Relaxed surfaces of Ga3Bi (Pbcm)

Miller indices refer to the conventional cell with roughly a = 17.6 Å, b = 4.5 Å, c = 4.5 Å. A slab's termination, or an adsorbate's site, needn't be the most stable one. Unless it was free, the lattice is the bulk crystal's, which may come from another functional.

A (100) slab (4 Bi and 12 Ga atoms), relaxed in r2SCAN+rVV10:
16
Lattice="4.5292 0 0 0 4.5821 0 0 0 28.6401" pbc="T T F"
Bi 1.132 0.121 7.259
Bi 3.397 2.17 7.259
Ga 3.397 2.707 9.949
Ga 1.132 4.166 9.949
Ga 3.397 0.417 11.304
Ga 1.132 1.874 11.304
Ga 1.132 2.714 13.637
Ga 3.397 4.159 13.637
Ga 1.132 0.423 15.003
Ga 3.397 1.868 15.003
Ga 3.397 2.708 17.336
Ga 1.132 4.165 17.336
Ga 3.397 0.416 18.691
Ga 1.132 1.875 18.691
Bi 1.132 2.412 21.381
Bi 3.397 4.461 21.381
